Relaxed surfaces of Si2Ga23P11As12 (P3m1)

Miller indices refer to the conventional cell with roughly a = 7.9 Å, c = 19.3 Å. A slab's termination, or an adsorbate's site, needn't be the most stable one. Unless it was free, the lattice is the bulk crystal's, which may come from another functional.

A (11-20) slab (36 As, 69 Ga, 33 P and 6 Si atoms), relaxed in r2SCAN with the first 48 atoms held:
144
Lattice="13.6214 0 0 0 19.2749 0 0 0 23.8025" pbc="T T F"
Si 6.811 0.02 10.902
Ga 13.584 0.062 10.902
P 6.811 2.282 10.902
P 0.004 2.393 10.902
Ga 9.084 3.144 10.902
Ga 2.27 3.182 10.902
As 2.27 5.608 10.902
As 9.069 5.562 10.902
Ga 11.351 6.432 10.902
Ga 4.548 6.46 10.902
P 4.526 8.813 10.902
Si 11.351 8.796 10.902
Ga 6.811 9.514 10.902
Ga 13.598 9.514 10.902
As 0.026 12.006 10.902
As 6.811 11.989 10.902
Ga 9.09 12.811 10.902
Ga 2.27 12.899 10.902
P 9.082 15.202 10.902
P 2.27 15.297 10.902
Ga 11.351 15.942 10.902
Ga 4.567 15.952 10.902
As 4.574 18.449 10.902
As 11.351 18.409 10.902
Ga 10.235 0.062 12.836
Ga 10.228 9.514 12.848
As 3.392 12.006 12.845
Ga 7.933 15.952 12.845
As 7.929 18.449 12.839
Ga 3.424 0.062 12.9
P 3.403 2.393 12.865
P 10.214 2.393 12.872
Ga 5.674 3.144 12.871
Ga 12.485 3.144 12.866
As 5.681 5.562 12.858
As 12.492 5.562 12.878
Ga 1.131 6.46 12.875
Ga 7.942 6.46 12.861
P 1.142 8.813 12.855
P 7.953 8.813 12.881
Ga 3.417 9.514 12.889
As 10.203 12.006 12.891
Ga 5.671 12.811 12.876
Ga 12.482 12.811 12.861
P 5.675 15.202 12.87
P 12.485 15.202 12.867
Ga 1.122 15.952 12.891
As 1.118 18.449 12.898
Si 4.33 8.96 6.527
As 2.098 5.607 6.656
As 8.933 5.697 6.666
As 6.69 12.133 6.675
As 13.493 12.06 6.691
As 4.398 18.494 6.668
P 6.712 2.48 6.844
P 11.264 8.889 6.814
As 11.341 18.56 6.795
P 13.546 2.302 6.934
P 2.176 15.282 6.873
P 8.992 15.409 6.893
Ga 4.231 6.691 7.235
Ga 11.045 6.656 7.338
Ga 6.44 9.741 7.325
Ga 6.46 0.258 7.354
Ga 8.767 3.431 7.421
Ga 1.976 12.997 7.384
Ga 8.76 13.108 7.364
Si 13.348 0.212 7.505
Ga 1.999 3.371 7.458
Ga 13.336 9.742 7.457
Ga 4.233 16.191 7.461
Ga 11.071 16.213 7.514
Ga 3.489 0.028 8.806
Ga 1.185 6.416 8.819
Ga 7.955 6.441 8.847
Ga 3.508 9.459 8.782
Ga 5.728 12.796 8.831
Ga 12.529 12.776 8.849
Ga 10.233 0.044 8.924
Ga 5.698 3.146 8.893
Ga 12.461 3.136 8.946
As 5.663 5.581 8.898
As 12.514 5.559 8.903
P 7.938 8.812 8.912
Ga 10.227 9.501 8.909
As 10.227 11.99 8.892
Ga 1.148 15.923 8.889
Ga 7.952 15.956 8.945
As 1.178 18.414 8.947
P 3.443 2.364 8.985
P 10.216 2.382 8.955
P 1.207 8.781 8.973
As 3.441 11.962 8.957
P 5.703 15.189 8.97
P 12.526 15.17 8.982
As 7.92 18.443 8.978
P 0.018 2.28 14.793
P 6.833 2.375 14.804
As 9.098 5.589 14.849
P 11.384 8.773 14.826
As 0.033 11.973 14.838
P 2.305 15.184 14.801
P 9.115 15.245 14.791
Ga 11.389 15.944 14.849
As 4.566 18.404 14.846
As 11.404 18.432 14.81
Si -0.001 0.01 14.85
Ga 6.832 0.027 14.926
Ga 2.289 3.118 14.872
Ga 9.087 3.154 14.869
As 2.286 5.549 14.855
Ga 11.396 6.407 14.937
Si 4.57 8.768 14.867
Ga 0.026 9.506 14.861
Ga 6.824 9.509 14.892
As 6.85 11.987 14.866
Ga 2.331 12.792 14.924
Ga 9.122 12.852 14.928
Ga 4.566 15.942 14.862
Ga 4.594 6.39 14.957
Ga 3.101 0.275 16.349
Ga 12.186 3.355 16.337
Ga 0.788 16.176 16.251
Ga 7.63 16.214 16.302
Ga 9.929 0.245 16.4
Ga 5.412 3.397 16.369
Ga 0.841 6.657 16.432
Ga 3.09 9.769 16.396
Ga 9.945 9.763 16.351
Ga 5.337 13.018 16.42
Ga 12.173 13.012 16.398
Ga 7.647 6.648 16.454
P 3.317 2.479 16.917
P 10.118 2.47 16.911
P 0.974 8.903 16.949
P 5.579 15.303 16.895
P 12.377 15.293 16.895
As 0.92 18.562 16.893
P 7.898 8.888 16.951
As 7.838 18.518 17.036
As 12.374 5.629 17.091
As 3.213 12.125 17.12
As 10.072 12.089 17.085
As 5.565 5.64 17.153

A (11-20) slab (36 As, 69 Ga, 33 P and 6 Si atoms), relaxed in r2SCAN:
144
Lattice="13.6214 0 0 0 19.2749 0 0 0 25.7776" pbc="T T F"
As 12.408 5.522 6.591
As 3.253 12.104 6.68
P 1.118 8.867 6.84
P 10.192 2.391 6.932
P 5.578 15.323 6.907
As 7.749 18.571 6.923
Ga 0.762 6.652 7.338
Ga 3.11 9.837 7.426
Ga 5.28 13.109 7.362
Ga 9.927 0.189 7.517
Ga 12.253 3.304 7.513
Ga 7.556 16.25 7.556
Ga 0.6 18.971 8.333
As 8.855 5.534 8.617
As 13.505 12.124 8.621
Ga 11.176 6.217 8.651
As 4.513 18.549 8.746
As 6.854 11.964 8.849
Ga 2.166 13.017 8.807
P 2.222 15.371 8.809
P 6.785 2.248 8.856
Ga 9.02 3.096 8.912
As 2.329 5.544 8.852
P 4.585 8.775 8.939
Ga 0.097 9.698 8.862
Ga 4.466 16.082 8.942
As 11.621 18.439 8.877
Si 6.747 0.011 8.981
P 0.045 2.195 9.009
P 9.12 15.212 9.003
Si 11.675 8.48 9.237
Ga 2.043 3.228 9.45
Ga 4.442 6.51 9.383
Ga 8.95 12.949 9.397
Ga 11.213 16.173 9.444
Ga 6.658 9.655 9.47
Ga 5.807 2.956 10.848
As 12.486 5.568 10.817
Ga 8.136 6.271 10.788
As 3.377 12.037 10.793
Ga 12.706 12.764 10.789
Ga 10.352 -0.001 10.862
P 10.25 2.351 10.892
Ga 12.516 3.043 10.93
Ga 1.139 6.44 10.933
P 1.167 8.8 10.879
Ga 10.304 9.465 10.915
P 5.692 15.221 10.897
Ga 1.321 15.966 10.877
As 1.141 18.435 10.878
As 8.007 18.445 10.877
Ga 3.486 19.15 10.866
P 3.504 2.276 10.969
As 5.823 5.43 10.959
P 8.066 8.676 10.99
Ga 3.41 9.598 11.015
As 10.377 11.93 10.969
Ga 5.65 12.868 10.957
P 12.631 15.145 10.956
Ga 7.917 15.995 11.013
P 0.056 2.221 12.889
P 6.88 2.337 12.889
Ga 2.324 3.03 12.889
Ga 9.167 3.049 12.889
As 2.281 5.494 12.889
As 9.158 5.517 12.889
Ga 4.584 6.362 12.889
Ga 11.435 6.369 12.889
Si 4.588 8.735 12.889
P 11.432 8.743 12.889
Ga 0.085 9.526 12.889
Ga 6.841 9.487 12.889
As 0.081 11.977 12.889
As 6.873 11.971 12.889
Ga 2.374 12.828 12.889
Ga 9.134 12.858 12.889
P 2.336 15.184 12.889
P 9.178 15.232 12.889
Ga 4.59 15.937 12.889
Ga 11.492 15.926 12.889
As 4.609 18.391 12.889
As 11.493 18.413 12.889
Si 0.153 19.182 12.889
Ga 6.865 19.262 12.889
P 3.504 2.276 14.809
Ga 12.516 3.043 14.847
As 5.823 5.43 14.819
Ga 1.139 6.44 14.845
P 8.066 8.676 14.787
Ga 3.41 9.598 14.763
As 10.377 11.93 14.809
Ga 5.65 12.868 14.821
P 12.631 15.145 14.822
Ga 7.917 15.995 14.764
Ga 10.352 -0.001 14.915
P 10.25 2.351 14.886
Ga 5.807 2.956 14.93
P 1.167 8.8 14.898
Ga 10.304 9.465 14.863
P 5.692 15.221 14.881
Ga 1.321 15.966 14.901
As 1.141 18.435 14.9
As 8.007 18.445 14.9
Ga 3.486 19.15 14.912
As 12.486 5.568 14.961
Ga 8.136 6.271 14.989
As 3.377 12.037 14.984
Ga 12.706 12.764 14.989
Ga 2.043 3.228 16.328
Ga 6.658 9.655 16.308
Ga 11.213 16.173 16.333
Ga 4.442 6.51 16.394
Ga 8.95 12.949 16.381
Si 11.675 8.48 16.54
Si 6.747 0.011 16.796
P 0.045 2.195 16.769
P 4.585 8.775 16.839
P 9.12 15.212 16.775
Ga 4.466 16.082 16.835
P 6.785 2.248 16.922
Ga 9.02 3.096 16.865
As 2.329 5.544 16.926
Ga 0.097 9.698 16.915
As 6.854 11.964 16.928
As 11.621 18.439 16.901
Ga 2.166 13.017 16.97
P 2.222 15.371 16.968
As 4.513 18.549 17.031
Ga 11.176 6.217 17.126
As 8.855 5.534 17.161
As 13.505 12.124 17.156
Ga 0.6 18.971 17.445
Ga 7.556 16.25 18.222
Ga 9.927 0.189 18.261
Ga 12.253 3.304 18.264
Ga 0.762 6.652 18.439
Ga 3.11 9.837 18.351
Ga 5.28 13.109 18.415
P 10.192 2.391 18.845
P 1.118 8.867 18.938
P 5.578 15.323 18.871
As 7.749 18.571 18.854
As 3.253 12.104 19.098
As 12.408 5.522 19.186

A (01-14) slab (36 As, 69 Ga, 33 P and 6 Si atoms), relaxed in r2SCAN with the first 48 atoms held:
144
Lattice="7.8643 0 0 0 33.3719 0 0 0 23.9497" pbc="T T F"
P 0 1.409 10.934
Ga 1.934 8.36 10.904
Ga 5.93 8.36 10.904
Ga 1.973 19.487 10.938
Ga 5.891 19.487 10.938
P 3.932 1.353 11.01
As 0 6.913 11.016
As 3.932 6.908 10.964
P 3.932 12.498 10.976
Ga 1.969 13.863 11.022
Ga 5.896 13.863 11.022
As 3.932 18.048 11.021
As 0 18.065 10.976
Si 0 23.613 10.996
P 3.932 23.635 10.991
As 0 29.164 11.012
As 3.932 29.152 10.983
Ga 1.974 30.569 10.999
Ga 5.891 30.569 10.999
Ga 1.989 2.725 11.063
Ga 5.875 2.725 11.063
P 0 12.438 11.069
Ga 1.946 24.945 11.059
Ga 5.919 24.945 11.059
Ga 0 0.024 12.892
Si 0 11.131 12.916
Ga 3.932 11.186 12.903
P 1.962 15.283 12.946
P 5.902 15.283 12.946
Ga 0 22.247 12.926
Ga 3.932 22.258 12.898
P 1.979 26.397 12.945
P 5.885 26.397 12.945
P 1.965 4.135 12.979
P 5.9 4.135 12.979
Ga 0 5.488 13.03
Ga 3.932 5.472 13.007
As 1.937 9.73 12.96
As 5.928 9.73 12.96
Ga 3.932 16.64 12.986
Ga 0 16.664 12.956
As 1.976 20.813 12.977
As 5.888 20.813 12.977
Ga 0 27.735 13.032
Ga 3.932 27.754 13.046
As 1.943 31.964 12.973
As 5.921 31.964 12.973
Ga 3.932 33.338 12.959
As 3.932 1.111 6.786
As 0 1.207 6.809
As 0 12.232 6.82
As 3.932 12.245 6.775
Si 3.932 17.974 6.799
As 0 23.345 6.754
As 3.932 23.347 6.811
P 0 6.899 6.906
P 0 18 6.935
P 3.932 29.186 6.904
P 0 29.156 6.954
P 3.932 6.835 7.082
Ga 2.004 2.351 7.419
Ga 5.86 2.351 7.419
Ga 1.954 24.564 7.44
Ga 5.911 24.564 7.44
Ga 1.969 13.473 7.462
Ga 5.896 13.473 7.462
Ga 1.968 19.103 7.509
Ga 5.897 19.103 7.509
Ga 1.966 30.25 7.547
Ga 5.898 30.25 7.547
Ga 1.929 7.999 7.582
Ga 5.935 7.999 7.582
Ga 0 5.639 8.915
Ga 0 16.745 8.899
Ga 3.932 16.764 8.872
Ga 0 27.81 8.931
Ga 3.932 27.845 8.879
As 2.007 4.198 9.02
As 5.857 4.198 9.02
Si 3.932 5.601 8.962
P 1.972 9.79 9.047
P 5.893 9.79 9.047
Ga 0 11.128 9.009
Ga 3.932 11.163 8.979
As 1.962 15.272 9.036
As 5.902 15.272 9.036
P 1.958 20.875 9.04
P 5.906 20.875 9.04
Ga 3.932 22.232 9.024
Ga 0 22.261 9.013
As 1.982 26.393 9.016
As 5.883 26.393 9.016
Ga 3.932 33.337 9.03
Ga 0 33.351 8.998
P 1.962 32.019 9.081
P 5.902 32.019 9.081
P 3.932 6.975 14.849
As 0 1.419 14.928
P 0 6.936 14.909
As 0 12.488 14.871
As 3.932 12.537 14.936
Ga 1.985 14.008 14.921
Ga 5.879 14.008 14.921
P 3.932 17.997 14.937
P 0 18.08 14.866
As 0 23.656 14.95
As 3.932 23.659 14.919
P 0 29.185 14.947
As 3.932 1.398 14.967
Ga 1.971 2.826 15.015
Ga 5.893 2.826 15.015
Ga 1.949 8.28 15.016
Ga 5.916 8.28 15.016
Ga 1.97 19.438 15.001
Ga 5.894 19.438 15.001
Ga 1.964 25.124 14.981
Ga 5.901 25.124 14.981
Si 3.932 29.2 14.951
Ga 1.963 30.517 15.05
Ga 5.901 30.517 15.05
Ga 0 10.58 16.401
Ga 3.932 10.636 16.425
Ga 0 16.413 16.43
Si 3.932 16.361 16.41
Ga 0 21.788 16.438
Ga 3.932 21.783 16.425
Ga 0 5.234 16.506
Ga 3.932 5.272 16.468
Ga 0 27.445 16.519
Ga 3.932 27.477 16.537
Ga 0 32.932 16.502
Ga 3.932 32.863 16.502
P 1.974 9.512 17.036
P 5.89 9.512 17.036
P 1.968 20.633 17.022
P 5.896 20.633 17.022
As 2.016 15.2 17.102
As 5.849 15.2 17.102
P 1.939 31.817 17.072
P 5.926 31.817 17.072
As 1.981 4.085 17.173
As 5.883 4.085 17.173
As 1.964 26.219 17.19
As 5.9 26.219 17.19

A (01-13) slab (36 As, 69 Ga, 33 P and 6 Si atoms), relaxed in r2SCAN with the first 51 atoms held:
144
Lattice="7.8643 0 0 -3.9321 28.0889 0 0 0 27.473" pbc="T T F"
Ga -1.989 15.084 11.156
Ga 1.989 15.084 11.156
As 3.932 19.241 11.644
P 1.979 5.217 11.661
P 5.885 5.217 11.661
As 0 19.238 11.696
Ga -1.934 20.687 11.788
Ga 1.934 20.687 11.788
Ga 0 6.529 11.935
Ga 3.932 6.546 11.951
P 3.932 24.774 12.439
As 1.943 10.725 12.468
As 5.921 10.725 12.468
P 0 24.701 12.522
Ga 3.932 12.087 12.647
Ga 0 12.154 12.588
Ga -1.969 26.119 12.675
Ga 1.969 26.119 12.675
As 3.932 2.197 13.218
As 0 2.174 13.26
P -1.965 16.212 13.25
P 1.965 16.212 13.25
Ga 1.959 3.61 13.38
Ga 5.905 3.61 13.38
Ga 0 17.545 13.49
Ga 3.932 17.532 13.465
P 0 7.71 14.013
Si 3.932 7.687 14.015
As -1.937 21.755 14.015
As 1.937 21.755 14.015
Si 0 23.148 14.168
Ga 3.932 23.204 14.162
Ga 1.987 8.997 14.264
Ga 5.878 8.997 14.264
As 0 13.173 14.778
As 3.932 13.181 14.808
P -1.962 27.255 14.78
P 1.962 27.255 14.78
Ga 0 0.504 15.009
Ga 3.932 0.532 14.983
Ga -1.958 14.574 14.993
Ga 1.958 14.574 14.993
P 3.932 18.754 15.518
As 1.956 4.638 15.585
As 5.908 4.638 15.585
P 0 18.688 15.585
Ga 0 6.079 15.709
Ga 3.932 6.065 15.735
Ga -1.943 20.038 15.829
Ga 1.943 20.038 15.829
As 0 24.195 16.317
As 3.932 14.053 6.716
As 0 14.147 6.78
P 1.982 0.171 6.954
P 5.883 0.171 6.954
As 1.983 5.581 7.492
As 5.881 5.581 7.492
Ga -2.009 15.175 7.509
Ga 2.009 15.175 7.509
Ga 0 1.164 7.647
Ga 3.932 1.177 7.695
P 0 19.818 7.652
P 3.932 19.717 7.823
As 3.932 25.102 8.223
Ga 0 6.678 8.328
Ga 3.932 6.718 8.322
As 0 25.102 8.281
P 1.959 11.269 8.474
P 5.905 11.269 8.474
Ga -1.929 20.821 8.485
Ga 1.929 20.821 8.485
Ga -1.971 26.539 8.602
Ga 1.971 26.539 8.602
Ga 3.932 12.53 8.762
Ga 0 12.554 8.757
As -2.007 16.819 9.343
As 2.007 16.819 9.343
Si 0 2.747 9.423
P 3.932 2.766 9.417
Ga 0 18.253 9.429
Ga 1.965 4.123 9.494
Ga 5.899 4.123 9.494
Si 3.932 18.207 9.482
As 3.932 8.258 10.147
As 0 8.249 10.152
Ga 1.965 9.733 10.193
Ga 5.899 9.733 10.193
P -1.972 22.391 10.182
P 1.972 22.391 10.182
Ga 3.932 23.797 10.228
Ga 0 23.754 10.257
As -1.952 27.686 10.844
As 1.952 27.686 10.844
P 3.932 13.746 10.915
P 0 13.81 10.878
Ga 0 1.029 11.071
Ga 3.932 1.052 11.062
P 1.937 10.12 16.41
P 5.927 10.12 16.41
As 3.932 24.194 16.379
Ga 3.932 11.406 16.51
Ga -1.994 25.659 16.466
Ga 1.994 25.659 16.466
Ga 0 11.504 16.618
P 3.932 1.689 17.08
As -1.992 15.773 17.147
As 1.992 15.773 17.147
P 0 1.5 17.168
Ga 1.898 2.961 17.374
Ga 5.966 2.961 17.374
Ga 0 17.153 17.434
Ga 3.932 17.226 17.371
As 0 7.137 17.947
P -1.969 21.193 17.904
P 1.969 21.193 17.904
As 3.932 7.129 17.973
Ga 0 22.498 18.138
Ga 1.969 8.551 18.223
Ga 5.895 8.551 18.223
Ga 3.932 22.513 18.181
Ga 0 27.949 18.439
Ga 1.964 13.803 18.51
Ga 5.901 13.803 18.51
P 3.932 12.605 18.689
As -2.09 26.809 18.706
As 2.09 26.809 18.706
Si 0 12.628 18.867
Si 0 0.337 19.171
Ga 3.932 5.049 19.165
Ga 0 5.056 19.175
Ga -1.96 19.299 19.251
Ga 1.96 19.299 19.251
P 1.962 3.844 19.571
P 5.902 3.844 19.571
As 3.932 18.028 19.727
As 0 18.024 19.767
Ga -1.98 24.698 19.882
Ga 1.98 24.698 19.882
Ga 3.932 10.658 20.039
Ga 0 10.634 20.105
P 0 23.529 20.27
P 3.932 23.498 20.341
As 1.983 9.376 20.574
As 5.881 9.376 20.574

A (11-23) slab (48 As, 92 Ga, 44 P and 8 Si atoms), relaxed in r2SCAN with the first 72 atoms held:
192
Lattice="13.6214 0 0 6.8107 22.5981 0 0 0 26.1964" pbc="T T F"
Ga 6.787 8.115 10.745
Ga 13.621 8.115 10.745
Ga 11.351 15.65 10.747
Ga 9.084 0.629 10.774
Ga 2.27 0.662 10.794
Ga 7.942 4.48 10.834
Ga 14.753 4.487 10.822
Ga 5.671 11.949 10.795
Ga 12.482 11.957 10.782
Ga 18.188 15.658 10.752
Ga 17.045 19.589 10.814
Ga 10.235 19.555 10.869
As 9.069 2.691 12.036
P 7.953 6.497 12.045
As 6.837 10.24 12.046
As 13.621 10.226 12.037
P 5.675 13.992 12.039
P 12.485 13.994 12.036
As 11.351 17.754 12.034
As 2.27 2.731 12.06
P 14.764 6.484 12.067
As 18.196 17.789 12.055
P 10.214 21.562 12.055
P 17.025 21.558 12.062
Ga 3.417 7.099 12.404
Ga 10.228 7.078 12.44
Ga 7.933 14.644 12.409
Ga 14.743 14.62 12.448
Ga 19.295 22.202 12.448
Ga 11.351 3.433 12.49
Ga 4.548 3.458 12.505
Ga 15.9 10.927 12.466
Ga 9.081 11.002 12.512
Si 6.811 18.51 12.497
Ga 13.584 18.546 12.519
Ga 12.485 22.2 12.453
As 5.681 1.67 13.704
As 12.492 1.659 13.721
P 4.526 5.464 13.733
Si 11.351 5.45 13.724
As 3.392 9.202 13.742
As 10.203 9.226 13.703
P 15.893 12.967 13.714
As 7.929 16.778 13.707
P 6.811 20.44 13.678
P 13.626 20.534 13.735
P 9.081 13.047 13.764
As 14.739 16.747 13.757
Ga 6.811 6.063 14.099
Ga 13.598 6.062 14.099
Ga 5.671 9.904 14.136
Ga 12.482 9.896 14.149
Ga 4.54 13.598 14.101
Ga 11.378 13.606 14.106
Ga 9.084 21.175 14.128
Ga 15.892 21.207 14.148
Ga 1.131 2.428 14.188
Ga 7.942 2.435 14.176
Ga 10.235 17.536 14.168
Ga 17.045 17.503 14.223
As 2.258 0.638 15.39
As 9.081 0.678 15.414
P 7.953 4.431 15.421
P 14.764 4.445 15.399
As 6.811 8.173 15.391
As 13.648 8.187 15.399
P 5.675 11.941 15.39
P 12.485 11.94 15.392
As 11.385 15.736 15.409
As 18.162 15.702 15.388
P 10.214 19.506 15.415
P 17.025 19.509 15.409
Si 11.37 8.832 6.611
As 12.154 6.463 6.717
As 5.357 6.586 6.729
As 16.666 14.147 6.833
As 9.886 14.152 6.832
As 7.595 21.625 6.809
P 4.711 8.891 6.891
As 14.376 21.575 6.945
P 6.972 1.288 7.031
P 13.782 1.318 6.967
P 9.249 16.452 7.005
P 16.064 16.451 6.973
Ga 13.183 9.905 7.671
Ga 14.285 6.544 7.756
Ga 7.497 6.562 7.788
Ga 5.235 14.001 7.8
Ga 12.077 14.006 7.809
Ga 9.747 21.608 7.848
Ga 1.921 2.494 7.869
Ga 8.756 2.478 7.906
Ga 6.512 9.9 7.857
Ga 11.048 17.514 7.925
Ga 17.866 17.509 7.889
Ga 16.605 21.58 7.869
As 6.763 12.266 8.543
As 13.575 12.256 8.539
As 2.208 4.79 8.55
As 9.022 4.797 8.569
As 18.129 19.837 8.574
As 11.31 19.865 8.613
P 14.844 8.587 8.71
P 5.83 16.056 8.742
P 3.522 1.037 8.766
P 10.361 1.02 8.76
P 8.143 8.551 8.787
P 12.641 16.067 8.75
Ga 11.417 5.637 8.943
Ga 10.494 9.149 8.91
Ga 4.561 5.624 8.954
Ga 3.534 9.106 9.031
Ga 9.113 13.09 8.992
Ga 15.878 13.155 9.025
Ga 6.845 20.7 9.018
Ga 5.823 1.603 9.115
Ga 12.675 1.636 9.081
Ga 8.115 16.652 9.119
Ga 14.921 16.687 9.07
Si 13.63 20.677 9.077
As 5.661 3.767 10.246
As 12.467 3.772 10.245
As 17 11.306 10.216
As 10.195 11.27 10.252
As 7.922 18.841 10.32
As 14.743 18.88 10.265
Si 4.531 7.485 10.402
P 11.338 7.501 10.395
P 9.092 14.984 10.418
P 13.628 22.48 10.421
P 6.82 22.559 10.44
P 15.898 15.07 10.454
Ga 4.515 1.424 15.835
Ga 11.392 1.398 15.847
Ga 3.404 5.051 15.801
Ga 10.21 5.061 15.766
Ga 9.104 8.911 15.823
Ga 7.912 12.577 15.815
Ga 14.726 12.569 15.761
Si 13.622 16.449 15.805
Ga 6.8 16.453 15.844
Ga 12.499 20.036 15.755
Ga 19.287 20.08 15.803
Ga 15.913 8.989 15.863
P 9.135 10.981 17.026
As 14.717 14.717 16.994
P 13.706 18.405 16.982
As 12.601 22.186 16.965
P 11.394 3.434 17.059
Si 4.743 3.467 17.065
As 10.211 7.124 17.101
As 3.427 7.162 17.059
P 15.955 11.052 17.082
As 7.893 14.698 17.094
P 6.838 18.474 17.061
As 19.329 22.163 17.065
Ga 13.653 4.148 17.523
Ga 11.429 11.604 17.548
Ga 9.112 19.074 17.538
Ga 1.144 0.382 17.593
Ga 7.01 4.146 17.63
Ga 12.468 7.889 17.619
Ga 4.668 11.648 17.558
Ga 17.034 15.41 17.616
Ga 16.066 19.123 17.589
Ga 8.038 0.364 17.717
Ga 5.689 7.889 17.652
Ga 10.159 15.392 17.734
Ga 2.938 2.954 18.385
Ga 10.87 21.65 18.42
Ga 7.813 9.872 18.619
Ga 14.605 9.853 18.594
Ga 5.555 17.169 18.581
Ga 12.312 17.31 18.574
Ga 10.162 2.277 18.66
Ga 15.291 7.46 18.692
Ga 12.949 14.934 18.667
Ga 8.509 7.501 18.773
Ga 17.593 22.459 18.754
P 0.89 2.34 18.918
P 7.91 2.384 18.929
P 5.556 9.934 18.876
P 12.352 9.911 18.873
As 4.483 13.678 18.944
P 16.923 17.392 18.9
P 10.074 17.468 18.924
As 13.418 6.053 19.041
Si 6.471 14.957 19.026
As 15.7 21.054 19.05
As 6.651 6.081 19.09
As 11.115 13.528 19.069
As 8.777 21.088 19.073
